Relaxed point defects in BeGeN2 (Pna21)

Each is one defect in a periodic cell, named by the atoms that it adds and removes. Nearby atoms may have rearranged, and its site needn't be the most stable one. Unless it was free, the lattice is the bulk crystal's, which may come from another functional.

One interstitial C atom (Be32CGe32N64, charge +1, atomic moments summing to 0.8 μB), loosely relaxed in r2SCAN:
129
Lattice="0 5.9063 -9.6753 0 -5.9063 -9.6753 -10.2882 5.9063 0" pbc="T T T"
N -2.214 2.288 -17.597
N -9.975 6.642 -17.602
N -4.587 3.709 -17.478
N -6.882 4.569 -17.012
Be -0.411 -0.719 -16.918
Ge -3.032 0.742 -16.932
Ge -5.591 2.209 -16.932
Be -8.208 3.441 -16.803
N -0.37 -0.664 -15.165
N -2.923 3.641 -15.162
N -3.035 0.811 -15.058
N -5.607 2.178 -15.059
N -0.46 2.174 -15.059
N -8.121 3.605 -15.109
N -5.439 5.24 -15.09
N -8.176 6.713 -15.048
Ge -2.109 -0.717 -14.51
Be -4.726 0.751 -14.517
Be -7.291 2.216 -14.503
Be -2.148 2.224 -14.503
Ge -9.853 3.702 -14.48
Ge -4.643 3.671 -14.47
Ge -7.229 5.167 -14.53
Be -9.885 6.656 -14.495
N -4.763 0.7 -12.76
N -7.324 2.309 -12.771
N -7.337 8.192 -12.756
N -2.193 2.287 -12.746
N -7.242 5.13 -12.655
N -9.915 6.603 -12.748
N -4.764 6.609 -12.731
N -2.103 -0.776 -12.637
N -4.662 3.749 -12.609
N -9.829 3.764 -12.618
N -2.103 5.126 -12.63
N -9.822 9.67 -12.644
Ge -8.21 0.797 -12.181
Ge -0.483 -3.667 -12.091
Be -2.982 -2.195 -12.096
Be -5.52 -0.722 -12.131
Be -0.416 -0.719 -12.084
Ge -3.032 0.752 -12.09
Ge -5.601 2.225 -12.082
Ge -0.461 2.235 -12.09
Be -8.124 3.719 -12.104
Be -2.973 3.704 -12.077
Be -5.549 5.181 -12.093
Ge -8.176 6.652 -12.104
N -5.48 -0.664 -10.365
N -8.096 9.528 -10.367
N -2.939 -2.253 -10.34
N -0.373 -0.658 -10.331
N -8.219 0.869 -10.317
N -2.936 3.648 -10.324
N -8.089 3.661 -10.347
N -5.512 5.236 -10.331
N -0.364 5.241 -10.328
N -0.478 -3.72 -10.221
N -3.037 0.811 -10.213
N -5.611 2.165 -10.208
N -0.462 2.177 -10.213
N -8.18 6.711 -10.228
N -3.035 6.715 -10.212
N -5.61 8.084 -10.208
Ge -7.272 -0.677 -9.982
Be -2.163 -3.674 -9.677
Ge -4.664 -2.209 -9.677
Ge -2.104 -0.719 -9.675
Be -4.721 0.749 -9.671
Be -9.896 0.775 -9.703
Be -2.154 2.23 -9.676
Be -7.305 2.251 -9.71
Ge -9.822 3.711 -9.686
Ge -4.673 3.7 -9.675
Ge -7.245 5.187 -9.683
Ge -2.103 5.188 -9.672
Be -9.872 6.659 -9.677
Be -4.725 6.653 -9.672
Be -7.3 8.115 -9.679
Ge -9.82 9.608 -9.677
C -7.421 -0.515 -8.062
N -4.76 0.664 -7.891
N -7.329 2.345 -7.936
N -2.189 2.294 -7.918
N -9.915 6.598 -7.912
N -4.763 6.58 -7.913
N -7.342 8.109 -7.911
N -2.096 -0.78 -7.798
N -4.664 3.743 -7.799
N -9.817 3.767 -7.804
N -7.235 5.107 -7.806
N -2.092 5.122 -7.797
N -9.783 9.663 -7.79
Ge -0.51 -3.635 -7.255
Be -2.947 -2.219 -7.251
Be -0.414 -0.722 -7.259
Ge -0.464 2.228 -7.252
Be -8.121 3.737 -7.259
Be -2.976 3.708 -7.253
Be -5.546 5.165 -7.256
Ge -3.003 0.76 -7.249
Ge -8.305 0.962 -7.214
Ge -5.598 2.223 -7.248
Ge -8.186 6.594 -7.246
Be -5.242 -0.788 -7.112
N -0.372 -0.669 -5.503
N -8.084 3.639 -5.497
N -2.937 3.648 -5.496
N -5.51 5.234 -5.495
N -3.026 0.811 -5.376
N -5.605 2.165 -5.377
N -0.473 2.174 -5.383
N -8.182 6.695 -5.373
Ge -2.1 -0.721 -4.827
Be -4.703 0.764 -4.798
Be -7.287 2.228 -4.823
Be -2.159 2.228 -4.833
Ge -9.822 3.706 -4.839
Ge -4.669 3.697 -4.842
Ge -7.24 5.172 -4.838
Be -9.893 6.656 -4.846
N -2.209 2.291 -3.077
N -9.947 6.61 -3.102
N -4.674 3.759 -2.97
N -7.254 5.141 -2.957
Be -8.145 3.686 -2.454
Be -0.414 -0.724 -2.421
Ge -3.031 0.751 -2.409
Ge -5.606 2.236 -2.411

One interstitial C atom (Be32CGe32N64, charge +3, atomic moments summing to 0.7 μB), loosely relaxed in r2SCAN:
129
Lattice="0 5.9063 -9.6753 0 -5.9063 -9.6753 -10.2882 5.9063 0" pbc="T T T"
N -2.152 2.285 -17.599
N -9.928 6.514 -17.61
N -4.646 3.756 -17.478
N -7.232 5.068 -17.487
Be -0.447 -0.779 -16.941
Ge -3.028 0.743 -16.936
Ge -5.588 2.24 -16.93
Be -8.121 3.687 -16.933
N -0.387 -0.674 -15.175
N -8.094 3.646 -15.151
N -2.937 3.635 -15.176
N -5.513 5.232 -15.178
N -3.034 0.807 -15.065
N -5.613 2.17 -15.054
N -0.452 2.16 -15.056
N -8.19 6.698 -15.06
Ge -2.127 -0.732 -14.521
Be -4.717 0.749 -14.516
Be -7.292 2.224 -14.517
Be -2.166 2.218 -14.509
Ge -9.849 3.697 -14.544
Ge -4.67 3.697 -14.52
Ge -7.231 5.184 -14.518
Be -9.886 6.639 -14.494
N -4.768 0.671 -12.764
N -2.204 2.273 -12.756
N -4.792 6.582 -12.755
N -7.352 8.165 -12.762
N -7.343 2.257 -12.73
N -9.923 6.583 -12.75
N -2.106 -0.798 -12.646
N -9.817 3.731 -12.626
N -4.68 3.754 -12.646
N -7.269 5.091 -12.626
N -2.112 5.115 -12.64
N -9.829 9.649 -12.636
Be -8.138 3.671 -12.462
Ge -0.492 -3.731 -12.151
Be -2.989 -2.216 -12.1
Be -5.545 -0.746 -12.087
Be -0.437 -0.72 -12.133
Ge -8.198 0.703 -12.115
Ge -3.036 0.734 -12.106
Ge -5.581 2.214 -12.129
Ge -0.477 2.217 -12.089
Be -2.987 3.692 -12.098
Be -5.561 5.162 -12.094
Ge -8.193 6.642 -12.095
N -0.479 -3.786 -10.264
N -2.933 -2.275 -10.333
N -5.511 -0.693 -10.331
N -0.393 -0.641 -10.342
N -8.185 0.736 -10.251
N -5.577 2.139 -10.257
N -2.954 3.633 -10.339
N -5.527 5.222 -10.329
N -0.382 5.213 -10.343
N -8.102 9.512 -10.345
N -3.049 0.8 -10.228
N -0.477 2.153 -10.215
N -8.201 6.683 -10.214
N -3.047 6.699 -10.224
N -5.62 8.061 -10.219
Be -7.169 1.983 -9.824
N -8.065 3.537 -9.786
Ge -9.96 3.693 -9.833
Be -2.177 -3.706 -9.688
Ge -4.673 -2.231 -9.678
Ge -7.244 -0.79 -9.694
Ge -2.147 -0.718 -9.681
Be -9.876 0.697 -9.699
Be -4.722 0.724 -9.691
Be -2.172 2.218 -9.682
Ge -4.68 3.685 -9.689
Ge -2.117 5.169 -9.684
Be -9.881 6.67 -9.662
Be -4.719 6.659 -9.674
Be -7.303 8.131 -9.68
Ge -9.834 9.588 -9.682
Ge -7.2 5.269 -9.587
C -8.255 3.062 -8.447
N -7.366 2.071 -8.022
N -4.794 0.69 -7.923
N -2.226 2.281 -7.92
N -9.549 3.471 -7.917
N -9.915 6.609 -7.896
N -4.756 6.611 -7.916
N -7.326 8.228 -7.921
N -2.079 -0.777 -7.802
N -4.727 3.765 -7.813
N -2.121 5.109 -7.808
N -9.819 9.646 -7.801
N -7.219 5.272 -7.718
Be -5.546 -0.748 -7.26
Ge -3.06 0.749 -7.254
Ge -0.5 2.253 -7.259
Be -3.003 3.704 -7.256
Ge -0.454 -3.799 -7.231
Be -2.963 -2.213 -7.249
Be -0.531 -0.501 -7.171
Ge -8.233 0.581 -7.228
Ge -5.586 2.231 -7.245
Be -5.526 5.22 -7.216
Ge -8.189 6.774 -7.208
Be -8.176 4.15 -7.012
N -0.38 -0.678 -5.51
N -2.96 3.636 -5.506
N -8.091 3.69 -5.468
N -5.504 5.239 -5.482
N -3.053 0.796 -5.387
N -5.636 2.172 -5.39
N -0.482 2.163 -5.383
N -8.191 6.731 -5.346
Ge -2.127 -0.732 -4.829
Be -4.741 0.739 -4.834
Be -7.308 2.22 -4.841
Be -2.186 2.218 -4.844
Ge -9.841 3.695 -4.816
Ge -4.682 3.696 -4.826
Ge -7.218 5.219 -4.797
Be -9.88 6.653 -4.833
N -2.221 2.269 -3.092
N -9.925 6.562 -3.095
N -4.681 3.741 -2.959
N -7.241 5.104 -2.949
Be -0.43 -0.753 -2.419
Ge -3.057 0.731 -2.424
Ge -5.616 2.217 -2.419
Be -8.135 3.676 -2.424

One interstitial O atom (Be32Ge32N64O, charge -2), loosely relaxed in r2SCAN:
129
Lattice="0 5.9063 -9.6753 0 -5.9063 -9.6753 -10.2882 5.9063 0" pbc="T T T"
N -7.647 4.985 -17.734
N -2.22 2.282 -17.592
N -9.965 6.603 -17.61
N -4.688 3.769 -17.463
Be -8.194 3.667 -16.996
Be -0.425 -0.726 -16.942
Ge -3.051 0.741 -16.934
Ge -5.622 2.242 -16.932
N -0.385 -0.673 -15.18
N -2.889 3.601 -15.162
N -8.035 3.689 -15.216
N -3.036 0.79 -15.055
N -5.592 2.135 -15.057
N -0.488 2.171 -15.064
N -5.298 5.128 -14.984
N -8.36 6.755 -14.983
Ge -7.153 5.303 -14.659
Ge -2.102 -0.744 -14.522
Be -4.737 0.724 -14.524
Be -2.128 2.21 -14.517
Be -7.276 2.258 -14.539
Ge -9.767 3.73 -14.547
Be -9.921 6.658 -14.486
Ge -4.596 3.592 -14.43
N -4.766 0.676 -12.759
N -7.325 2.29 -12.785
N -2.191 2.273 -12.75
N -7.339 8.179 -12.766
N -9.804 3.763 -12.665
N -7.218 5.134 -12.702
N -9.941 6.586 -12.725
N -4.748 6.602 -12.712
N -9.829 9.655 -12.664
N -2.101 -0.8 -12.645
N -4.639 3.698 -12.567
N -2.102 5.11 -12.629
Ge -0.451 -3.667 -12.115
Be -2.989 -2.207 -12.083
Be -5.55 -0.739 -12.1
Be -0.411 -0.736 -12.095
Ge -3.026 0.732 -12.108
Ge -8.183 0.759 -12.143
Ge -5.61 2.2 -12.069
Ge -0.459 2.225 -12.083
Be -8.102 3.728 -12.146
Be -2.975 3.678 -12.053
Be -5.549 5.158 -12.106
Ge -8.173 6.626 -12.137
N -5.536 -0.674 -10.358
N -8.092 3.652 -10.382
N -8.115 9.489 -10.433
N -2.961 -2.266 -10.324
N -0.377 -0.686 -10.338
N -8.207 0.821 -10.295
N -2.946 3.629 -10.307
N -5.509 5.213 -10.328
N -0.374 5.222 -10.341
N -0.476 -3.733 -10.239
N -3.019 0.792 -10.246
N -5.619 2.144 -10.211
N -0.469 2.166 -10.216
N -8.185 6.691 -10.246
N -3.031 6.699 -10.207
N -5.613 8.072 -10.219
Ge -7.317 -0.749 -9.778
Be -2.169 -3.684 -9.671
Ge -4.707 -2.193 -9.662
Ge -2.108 -0.737 -9.672
Be -9.882 0.746 -9.682
Be -4.711 0.733 -9.69
Be -7.323 2.224 -9.69
Be -2.152 2.214 -9.671
Ge -9.814 3.689 -9.687
Ge -7.251 5.171 -9.694
Ge -2.103 5.165 -9.662
Be -9.874 6.646 -9.69
Be -4.737 6.644 -9.673
Be -7.315 8.114 -9.708
Ge -9.807 9.598 -9.67
Ge -4.69 3.666 -9.634
N -4.627 0.7 -8
N -7.403 2.327 -7.99
N -2.186 2.282 -7.915
N -9.918 6.58 -7.923
N -4.785 6.593 -7.913
N -7.354 8.159 -7.939
N -2.081 -0.801 -7.796
N -4.708 3.698 -7.771
N -9.834 3.751 -7.813
N -7.254 5.115 -7.816
N -2.13 5.11 -7.793
N -9.89 9.626 -7.804
Ge -0.475 -3.691 -7.266
Be -0.406 -0.747 -7.267
Ge -8.167 0.707 -7.275
Ge -2.988 0.749 -7.258
Ge -0.473 2.208 -7.253
Be -8.13 3.685 -7.294
Be -3.017 3.679 -7.254
Be -5.557 5.138 -7.263
Ge -8.181 6.637 -7.272
Be -2.986 -2.214 -7.247
Ge -5.689 2.076 -7.213
Be -5.422 -0.605 -7.124
O -6.489 0.433 -6.625
N -0.363 -0.673 -5.504
N -8.09 3.649 -5.516
N -2.936 3.633 -5.493
N -5.511 5.231 -5.503
N -2.983 0.809 -5.377
N -0.437 2.183 -5.379
N -8.175 6.72 -5.396
N -5.575 2.197 -5.316
Ge -9.823 3.684 -4.861
Ge -7.248 5.178 -4.861
Be -9.871 6.659 -4.851
Ge -2.095 -0.742 -4.834
Be -4.669 0.733 -4.788
Be -7.335 2.207 -4.845
Be -2.134 2.227 -4.833
Ge -4.669 3.702 -4.83
N -2.193 2.283 -3.071
N -9.924 6.595 -3.101
N -4.664 3.764 -2.95
N -7.252 5.122 -2.99
Be -8.144 3.673 -2.46
Be -0.408 -0.739 -2.425
Ge -3.02 0.742 -2.402
Ge -5.607 2.233 -2.423

One interstitial O atom (Be32Ge32N64O), loosely relaxed in r2SCAN:
129
Lattice="0 5.9063 -9.6753 0 -5.9063 -9.6753 -10.2882 5.9063 0" pbc="T T T"
N -2.205 2.273 -17.572
N -9.924 6.588 -17.576
N -4.678 3.738 -17.458
N -7.249 5.101 -17.454
Be -0.433 -0.733 -16.926
Ge -3.051 0.737 -16.917
Ge -5.619 2.22 -16.91
Be -8.134 3.689 -16.915
N -0.397 -0.663 -15.175
N -8.104 3.643 -15.158
N -5.52 5.224 -15.154
N -2.961 3.637 -15.145
N -3.058 0.802 -15.043
N -5.631 2.163 -15.036
N -0.481 2.166 -15.034
N -8.204 6.706 -15.039
Ge -2.127 -0.726 -14.503
Be -4.752 0.744 -14.493
Be -7.322 2.221 -14.492
Be -2.178 2.22 -14.49
Ge -9.856 3.699 -14.542
Ge -4.697 3.685 -14.478
Ge -7.257 5.187 -14.513
Be -9.895 6.651 -14.494
N -7.35 8.208 -12.752
N -4.795 0.688 -12.743
N -7.378 2.301 -12.73
N -2.221 2.282 -12.733
N -9.884 3.77 -12.684
N -7.261 5.159 -12.653
N -9.937 6.602 -12.737
N -4.781 6.596 -12.739
N -2.129 -0.781 -12.631
N -4.704 3.748 -12.602
N -2.117 5.118 -12.615
N -9.832 9.663 -12.625
Be -8.22 3.794 -12.202
Ge -0.478 -3.673 -12.095
Be -2.995 -2.206 -12.082
Be -5.561 -0.733 -12.078
Be -0.446 -0.723 -12.095
Ge -3.063 0.744 -12.079
Ge -8.189 0.755 -12.071
Ge -0.487 2.234 -12.079
Be -3.006 3.699 -12.065
Be -5.57 5.18 -12.075
Ge -8.198 6.682 -12.094
Ge -5.639 2.218 -12.039
N -8.371 4.065 -10.507
N -2.945 -2.276 -10.317
N -5.507 -0.702 -10.312
N -0.414 -0.65 -10.325
O -7.186 3.294 -10.271
N -2.961 3.65 -10.312
N -0.381 5.241 -10.317
N -5.505 5.274 -10.318
N -8.1 9.561 -10.325
N -0.476 -3.747 -10.213
N -8.172 0.771 -10.188
N -3.017 0.785 -10.206
N -5.422 2.023 -10.184
N -0.488 2.184 -10.205
N -3.041 6.714 -10.205
N -8.206 6.825 -10.219
N -5.622 8.07 -10.208
Be -2.171 -3.697 -9.661
Ge -4.677 -2.233 -9.657
Ge -7.242 -0.757 -9.655
Ge -2.127 -0.729 -9.656
Be -9.876 0.743 -9.654
Be -2.179 2.225 -9.661
Ge -4.711 3.68 -9.667
Ge -2.121 5.178 -9.664
Ge -7.244 5.333 -9.667
Be -9.894 6.677 -9.67
Be -4.722 6.659 -9.664
Be -7.319 8.17 -9.669
Ge -9.833 9.61 -9.665
Be -4.651 0.681 -9.642
Be -7.105 1.966 -9.559
Ge -9.939 3.716 -9.627
N -4.758 0.656 -7.88
N -7.328 2.225 -7.874
N -2.215 2.273 -7.901
N -9.929 6.587 -7.907
N -4.784 6.591 -7.899
N -7.352 8.182 -7.899
N -2.105 -0.801 -7.779
N -9.83 3.738 -7.775
N -4.695 3.746 -7.788
N -7.27 5.122 -7.814
N -2.118 5.117 -7.789
N -9.83 9.657 -7.789
Ge -0.48 2.221 -7.257
Be -8.124 3.681 -7.266
Ge -0.477 -3.699 -7.228
Be -2.993 -2.216 -7.23
Be -5.549 -0.749 -7.231
Be -0.423 -0.734 -7.23
Ge -8.194 0.715 -7.229
Ge -3.031 0.73 -7.228
Ge -5.591 2.202 -7.229
Be -3 3.696 -7.248
Be -5.567 5.164 -7.248
Ge -8.2 6.651 -7.238
N -0.384 -0.677 -5.476
N -8.096 3.642 -5.496
N -2.957 3.639 -5.486
N -5.533 5.228 -5.488
N -3.044 0.795 -5.357
N -5.614 2.159 -5.36
N -0.484 2.158 -5.385
N -8.199 6.705 -5.368
Ge -2.118 -0.736 -4.812
Be -4.737 0.74 -4.816
Be -7.31 2.225 -4.832
Be -2.173 2.218 -4.825
Ge -9.828 3.694 -4.824
Ge -4.689 3.695 -4.824
Ge -7.263 5.178 -4.823
Be -9.889 6.651 -4.822
N -2.213 2.28 -3.065
N -9.925 6.598 -3.057
N -4.685 3.755 -2.951
N -7.261 5.129 -2.949
Be -0.423 -0.728 -2.4
Ge -3.049 0.744 -2.404
Ge -5.619 2.228 -2.41
Be -8.137 3.711 -2.407

One interstitial O atom (Be32Ge32N64O, charge +2), loosely relaxed in r2SCAN:
129
Lattice="0 5.9063 -9.6753 0 -5.9063 -9.6753 -10.2882 5.9063 0" pbc="T T T"
N -2.189 2.267 -17.593
N -9.912 6.578 -17.585
N -4.668 3.712 -17.473
N -7.232 5.089 -17.481
Be -0.414 -0.743 -16.931
Ge -3.006 0.734 -16.924
Ge -5.597 2.189 -16.923
Be -8.137 3.717 -16.921
N -0.373 -0.691 -15.176
N -8.087 3.617 -15.171
N -2.938 3.623 -15.173
N -5.508 5.204 -15.169
N -3.031 0.785 -15.051
N -5.608 2.137 -15.053
N -0.473 2.153 -15.056
N -8.183 6.669 -15.043
Ge -2.104 -0.743 -14.502
Be -4.711 0.736 -14.483
Be -7.288 2.203 -14.498
Be -2.165 2.205 -14.507
Ge -9.826 3.685 -14.509
Ge -4.669 3.668 -14.514
Ge -7.236 5.146 -14.506
Be -9.904 6.636 -14.518
N -7.337 2.265 -12.752
N -2.211 2.267 -12.753
N -9.952 6.59 -12.777
N -4.76 6.578 -12.753
N -7.323 8.198 -12.773
N -4.768 0.673 -12.739
N -2.103 -0.803 -12.63
N -9.816 3.743 -12.637
N -4.676 3.734 -12.642
N -7.255 5.123 -12.622
N -2.1 5.104 -12.634
N -9.824 9.648 -12.622
Ge -8.216 6.688 -12.183
Ge -0.459 -3.691 -12.085
Be -2.969 -2.225 -12.077
Be -5.545 -0.752 -12.09
Be -0.413 -0.746 -12.092
Ge -8.176 0.724 -12.101
Ge -3.033 0.726 -12.086
Ge -5.602 2.209 -12.086
Ge -0.485 2.222 -12.09
Be -8.141 3.669 -12.124
Be -2.982 3.686 -12.092
Be -5.515 5.158 -12.125
N -2.937 -2.283 -10.327
N -5.51 -0.695 -10.333
N -0.363 -0.685 -10.326
N -8.084 3.612 -10.342
N -2.941 3.629 -10.337
N -5.481 5.217 -10.347
N -0.371 5.229 -10.33
N -8.221 6.762 -10.319
N -8.089 9.547 -10.346
N -0.455 -3.746 -10.209
N -8.176 0.786 -10.226
N -3.035 0.784 -10.214
N -5.609 2.149 -10.207
N -0.48 2.166 -10.221
N -3.036 6.696 -10.211
N -5.612 8.045 -10.207
Ge -7.268 5.225 -9.984
Be -2.153 -3.698 -9.673
Ge -4.674 -2.232 -9.674
Ge -7.245 -0.74 -9.686
Ge -2.104 -0.745 -9.673
Be -9.873 0.734 -9.673
Be -4.725 0.717 -9.673
Be -7.293 2.188 -9.673
Be -2.171 2.211 -9.681
Ge -9.817 3.688 -9.665
Ge -4.665 3.667 -9.672
Ge -2.105 5.164 -9.676
Be -4.72 6.63 -9.665
Be -9.904 6.662 -9.704
Be -7.307 8.139 -9.715
Ge -9.825 9.597 -9.685
N -7.494 5.472 -8.141
N -4.759 0.639 -7.913
N -7.333 2.19 -7.901
N -2.223 2.263 -7.922
N -4.765 6.535 -7.89
N -9.986 6.626 -7.924
N -7.33 8.224 -7.939
N -2.089 -0.814 -7.798
N -9.777 3.734 -7.78
N -4.594 3.681 -7.795
N -2.097 5.1 -7.798
N -9.82 9.654 -7.803
O -6.899 4.57 -7.399
Be -2.975 -2.228 -7.253
Be -5.54 -0.773 -7.252
Ge -3.026 0.708 -7.254
Ge -0.518 2.257 -7.252
Ge -0.464 -3.698 -7.25
Be -0.411 -0.745 -7.241
Ge -8.19 0.667 -7.237
Ge -5.579 2.169 -7.25
Be -2.947 3.669 -7.245
Ge -8.321 6.846 -7.214
Be -8.187 3.439 -7.124
Be -5.264 5.083 -7.131
N -0.37 -0.688 -5.489
N -2.922 3.616 -5.489
N -3.034 0.784 -5.381
N -5.604 2.138 -5.378
N -0.458 2.152 -5.382
N -8.113 3.581 -5.443
N -5.453 5.198 -5.439
N -8.169 6.679 -5.389
Ge -7.232 5.137 -4.855
Ge -2.111 -0.744 -4.831
Be -4.725 0.718 -4.834
Be -7.289 2.189 -4.826
Be -2.154 2.196 -4.823
Ge -4.644 3.636 -4.8
Ge -9.85 3.68 -4.808
Be -9.894 6.629 -4.817
N -2.19 2.262 -3.07
N -9.913 6.583 -3.073
N -7.241 5.109 -2.983
N -4.664 3.723 -2.941
Be -0.411 -0.741 -2.408
Ge -3.026 0.728 -2.412
Ge -5.601 2.198 -2.406
Be -8.121 3.697 -2.425

One interstitial O atom (Be32Ge32N64O, charge -1, atomic moments summing to 0.8 μB), loosely relaxed in r2SCAN:
129
Lattice="0 5.9063 -9.6753 0 -5.9063 -9.6753 -10.2882 5.9063 0" pbc="T T T"
N -2.217 2.284 -17.586
N -9.976 6.564 -17.564
N -4.691 3.767 -17.476
N -7.274 5.11 -17.456
Be -0.447 -0.742 -16.914
Ge -3.044 0.74 -16.937
Ge -5.614 2.229 -16.937
Be -8.131 3.679 -16.922
N -0.385 -0.678 -15.153
N -8.095 3.63 -15.158
N -2.933 3.649 -15.183
N -5.54 5.25 -15.191
N -3.035 0.802 -15.067
N -5.608 2.175 -15.063
N -0.472 2.164 -15.033
N -8.222 6.658 -14.968
Ge -4.672 3.725 -14.561
Ge -2.121 -0.73 -14.5
Be -4.715 0.721 -14.544
Be -7.31 2.218 -14.517
Be -2.165 2.222 -14.503
Ge -9.835 3.691 -14.507
Ge -7.254 5.156 -14.473
Be -9.894 6.638 -14.46
N -4.744 0.64 -12.83
N -4.777 6.604 -12.773
N -7.331 2.286 -12.737
N -2.201 2.278 -12.744
N -4.655 3.791 -12.709
N -9.921 6.591 -12.715
N -7.352 8.18 -12.739
N -2.102 -0.792 -12.632
N -9.833 3.749 -12.64
N -7.246 5.101 -12.608
N -2.095 5.138 -12.644
N -9.828 9.662 -12.608
Ge -5.547 2.222 -12.235
Ge -0.468 -3.682 -12.079
Be -2.99 -2.21 -12.101
Be -5.547 -0.74 -12.111
Be -0.422 -0.734 -12.082
Ge -3.037 0.736 -12.085
Ge -8.162 0.759 -12.056
Ge -0.469 2.224 -12.068
Be -8.155 3.694 -12.074
Be -2.966 3.714 -12.09
Be -5.545 5.175 -12.098
Ge -8.176 6.636 -12.064
N -4.947 2.054 -10.547
N -5.489 5.232 -10.357
N -2.947 -2.276 -10.331
N -5.506 -0.685 -10.342
N -0.389 -0.66 -10.327
N -8.227 3.658 -10.349
N -2.852 3.685 -10.335
N -0.336 5.252 -10.324
N -8.072 9.556 -10.315
N -0.491 -3.744 -10.201
N -8.183 0.819 -10.18
N -2.946 0.762 -10.216
N -0.435 2.167 -10.2
N -8.158 6.668 -10.194
N -3.039 6.708 -10.217
N -5.61 8.068 -10.221
Be -2.176 -3.693 -9.672
Ge -4.682 -2.221 -9.676
Ge -2.097 -0.751 -9.656
Ge -7.237 -0.707 -9.654
Be -4.627 0.686 -9.706
Be -2.126 2.232 -9.671
Ge -4.614 3.702 -9.67
Ge -7.222 5.083 -9.667
Ge -2.068 5.201 -9.665
Be -9.857 6.643 -9.662
Be -4.74 6.642 -9.687
Be -7.3 8.105 -9.67
Ge -9.809 9.61 -9.662
Be -9.883 0.743 -9.647
Ge -9.899 3.721 -9.649
Be -7.618 2.295 -9.471
O -6.231 2.874 -9.262
N -4.813 0.716 -7.956
N -2.192 2.284 -7.911
N -9.917 6.582 -7.902
N -4.779 6.603 -7.919
N -7.35 8.172 -7.909
N -2.135 -0.769 -7.784
N -9.894 3.775 -7.774
N -7.257 5.08 -7.784
N -2.097 5.13 -7.792
N -9.825 9.656 -7.784
N -7.611 2.234 -7.692
N -4.57 3.804 -7.749
Ge -5.723 2.307 -7.428
Be -2.99 -2.197 -7.256
Be -5.583 -0.7 -7.266
Ge -3.086 0.775 -7.271
Ge -0.466 2.212 -7.253
Be -5.534 5.161 -7.257
Ge -8.175 6.621 -7.262
Ge -0.487 -3.687 -7.235
Be -0.446 -0.721 -7.232
Ge -8.274 0.663 -7.151
Be -8.216 3.698 -7.175
Be -2.968 3.709 -7.23
N -0.382 -0.662 -5.476
N -5.647 2.176 -5.453
N -2.934 3.636 -5.474
N -5.528 5.229 -5.503
N -3.061 0.813 -5.393
N -0.47 2.159 -5.376
N -8.119 3.664 -5.437
N -8.183 6.709 -5.379
Be -4.764 0.778 -4.877
Ge -4.696 3.67 -4.879
Ge -2.121 -0.707 -4.843
Be -7.312 2.214 -4.845
Be -2.166 2.221 -4.833
Ge -9.847 3.704 -4.803
Ge -7.252 5.187 -4.818
Be -9.871 6.656 -4.824
N -2.198 2.274 -3.072
N -9.895 6.604 -3.059
N -4.681 3.743 -2.985
N -7.246 5.131 -2.94
Be -0.402 -0.721 -2.405
Ge -3.048 0.744 -2.419
Ge -5.613 2.226 -2.424
Be -8.124 3.701 -2.401
